Relaxed structures: Zr4GaSi

One point defect at a time was put into Zr4GaSi: Si vacancy; Zr vacancy; Zr interstitial. The perfect cell has 24 atoms. Its lattice was held, and the atoms relaxed.

Zr4GaSi (I422), relaxed in r2SCAN+D3(BJ):
{"group": "I422", "cell": {"a": 6.624, "c": 5.349}, "sites": [["Ga", "2a", 0, 0, 0], ["Si", "2b", 0, 0, 0.5], ["Zr", "8j", 0.1554, 0.3446, 0.75]]}

A neutral Si vacancy in Zr4GaSi (I422), 24-atom cell, relaxed in r2SCAN:
{"group": "I422", "cell": {"a": 9.422, "c": 10.749}, "sites": [["Ga", "4c", 0, 0.5, 0], ["Ga", "4e", 0, 0, 0.2537], ["Si", "2b", 0, 0, 0.5], ["Si", "4d", 0, 0.5, 0.25], ["Zr", "16k", 0.0927, 0.2505, 0.8726], ["Zr", "16k", 0.0958, 0.2509, 0.3738]]}

A neutral Si vacancy in Zr4GaSi (I422), 24-atom cell, relaxed in PBEsol:
{"group": "I422", "cell": {"a": 9.302, "c": 10.689}, "sites": [["Ga", "4c", 0, 0.5, 0], ["Ga", "4e", 0, 0, 0.2537], ["Si", "2b", 0, 0, 0.5], ["Si", "4d", 0, 0.5, 0.25], ["Zr", "16k", 0.0927, 0.2495, 0.8733], ["Zr", "16k", 0.0959, 0.2509, 0.3741]]}

A neutral Si vacancy in Zr4GaSi (I422), 24-atom cell, relaxed in r2SCAN+D3(BJ):
{"group": "I422", "cell": {"a": 9.367, "c": 10.698}, "sites": [["Ga", "4c", 0, 0.5, 0], ["Ga", "4e", 0, 0, 0.2539], ["Si", "2b", 0, 0, 0.5], ["Si", "4d", 0, 0.5, 0.25], ["Zr", "16k", 0.0927, 0.2499, 0.8731], ["Zr", "16k", 0.0961, 0.2509, 0.3741]]}

A neutral Zr vacancy in Zr4GaSi (I422), 24-atom cell, relaxed in r2SCAN:
23
Lattice="6.6625 0 5.3745 6.6625 0 -5.3745 0 6.6625 -5.3745" pbc="T T T"
Zr 5.535 4.402 -6.84
Zr 8.944 5.592 -6.716
Ga 6.651 0.072 -5.363
Si 3.37 3.335 -5.345
Ga 6.69 6.52 -5.289
Zr 8.948 1.033 -4.041
Zr 5.735 2.403 -4.031
Zr 1.054 4.385 -4.031
Zr 4.364 5.617 -4.021
Zr 11.069 5.637 -4.041
Ga 9.852 3.359 -2.773
Si 6.667 0.039 -2.717
Ga 3.403 3.32 -2.699
Zr 10.999 1.055 -1.351
Zr 1.038 2.31 -1.422
Zr 4.386 1.005 -1.337
Zr 5.641 4.369 -1.265
Zr 8.923 5.613 -1.345
Zr 7.733 2.203 -1.222
Si 3.343 3.307 -0.022
Zr 5.587 2.255 1.344
Zr 8.968 1.076 1.354
Si 6.638 0.012 2.709

A neutral Zr vacancy in Zr4GaSi (I422), 24-atom cell, relaxed in PBEsol:
23
Lattice="6.5776 0 5.3445 6.5776 0 -5.3445 0 6.5776 -5.3445" pbc="T T T"
Zr 5.462 4.339 -6.801
Zr 8.836 5.523 -6.684
Ga 6.556 0.072 -5.334
Si 3.328 3.289 -5.316
Ga 6.61 6.419 -5.252
Zr 8.836 1.005 -4.025
Zr 5.705 2.416 -4.008
Zr 1.042 4.331 -4.008
Zr 4.294 5.547 -3.992
Zr 10.919 5.565 -4.019
Ga 9.708 3.321 -2.764
Si 6.578 0.039 -2.701
Ga 3.361 3.267 -2.683
Zr 1.02 2.285 -1.405
Zr 4.335 0.991 -1.323
Zr 10.857 1.046 -1.349
Zr 5.574 4.309 -1.268
Zr 8.812 5.548 -1.333
Zr 7.628 2.174 -1.216
Si 3.298 3.267 -0.021
Zr 8.854 1.052 1.346
Zr 5.514 2.226 1.336
Si 6.556 0.009 2.694

A neutral Zr vacancy in Zr4GaSi (I422), 24-atom cell, relaxed in r2SCAN+D3(BJ):
23
Lattice="6.6235 0 5.3488 6.6235 0 -5.3488 0 6.6235 -5.3488" pbc="T T T"
Zr 5.503 4.372 -6.808
Zr 8.895 5.56 -6.684
Ga 6.609 0.073 -5.337
Si 3.351 3.315 -5.319
Ga 6.656 6.468 -5.258
Zr 8.897 1.024 -4.024
Zr 5.717 2.405 -4.012
Zr 1.047 4.359 -4.012
Zr 4.335 5.585 -3.999
Zr 10.999 5.608 -4.021
Ga 9.78 3.344 -2.766
Si 6.627 0.039 -2.704
Ga 3.385 3.297 -2.686
Zr 1.028 2.303 -1.412
Zr 4.36 0.997 -1.325
Zr 10.933 1.048 -1.349
Zr 5.615 4.339 -1.262
Zr 8.872 5.583 -1.339
Zr 7.683 2.191 -1.215
Si 3.32 3.291 -0.02
Zr 8.919 1.064 1.347
Zr 5.553 2.241 1.337
Si 6.603 0.008 2.695

A neutral Zr interstitial in Zr4GaSi (I422), 24-atom cell, relaxed in r2SCAN:
25
Lattice="6.6625 0 5.3745 6.6625 0 -5.3745 0 6.6625 -5.3745" pbc="T T T"
Si 6.658 6.62 -8.115
Zr 5.609 4.363 -6.758
Zr 8.944 5.601 -6.737
Zr 2.635 5.919 -6.471
Si 3.358 3.333 -5.367
Ga 6.567 6.633 -5.354
Zr 7.7 4.337 -4.527
Zr 1.056 4.381 -4.127
Zr 8.911 1.085 -3.97
Zr 5.665 2.313 -3.981
Zr 4.428 5.567 -3.967
Zr 11.008 5.628 -4.013
Ga 3.286 3.312 -2.75
Ga 10.006 3.34 -2.673
Zr 7.559 4.316 -2.017
Zr 4.46 1.119 -1.383
Zr 1.04 2.274 -1.397
Zr 11.034 1.053 -1.338
Zr 7.78 1.963 -1.182
Zr 5.252 4.439 -1.163
Ga 0.019 0.011 -0.022
Si 3.305 3.22 0.024
Zr 8.959 1.014 1.349
Zr 5.615 2.288 1.381
Si 6.636 0.064 2.692

A neutral Zr interstitial in Zr4GaSi (I422), 24-atom cell, relaxed in PBEsol:
25
Lattice="6.5776 0 5.3445 6.5776 0 -5.3445 0 6.5776 -5.3445" pbc="T T T"
Si 6.571 6.524 -8.079
Zr 5.539 4.305 -6.72
Zr 8.817 5.517 -6.695
Zr 2.636 5.88 -6.444
Si 3.306 3.294 -5.345
Ga 6.475 6.542 -5.316
Zr 7.594 4.275 -4.478
Zr 1.04 4.323 -4.097
Zr 5.595 2.285 -3.961
Zr 10.863 5.559 -3.995
Zr 8.8 1.058 -3.943
Zr 4.359 5.496 -3.943
Ga 3.234 3.267 -2.744
Ga 9.879 3.297 -2.662
Zr 7.471 4.264 -1.961
Zr 4.426 1.129 -1.386
Zr 1.026 2.248 -1.39
Zr 10.895 1.042 -1.33
Zr 7.693 1.916 -1.187
Zr 5.165 4.397 -1.168
Si 3.256 3.17 0.031
Zr 8.845 0.994 1.338
Zr 5.551 2.268 1.365
Si 6.549 0.063 2.674
Ga 6.601 0.006 5.318

A neutral Zr interstitial in Zr4GaSi (I422), 24-atom cell, relaxed in r2SCAN+D3(BJ):
25
Lattice="6.6235 0 5.3488 6.6235 0 -5.3488 0 6.6235 -5.3488" pbc="T T T"
Si 6.618 6.58 -8.077
Zr 5.577 4.336 -6.726
Zr 8.89 5.567 -6.704
Zr 2.624 5.892 -6.439
Si 3.336 3.313 -5.343
Ga 6.529 6.593 -5.327
Zr 7.651 4.309 -4.497
Zr 1.048 4.354 -4.105
Zr 5.63 2.299 -3.961
Zr 10.94 5.598 -3.996
Zr 8.861 1.077 -3.95
Zr 4.398 5.538 -3.948
Ga 3.265 3.292 -2.738
Ga 9.95 3.32 -2.663
Zr 7.522 4.292 -1.999
Zr 4.433 1.113 -1.375
Zr 1.033 2.263 -1.391
Zr 10.968 1.045 -1.333
Zr 7.731 1.953 -1.181
Zr 5.225 4.412 -1.163
Ga 0.019 0.011 -0.022
Si 3.285 3.203 0.024
Zr 8.908 1.003 1.342
Zr 5.585 2.277 1.372
Si 6.598 0.063 2.678
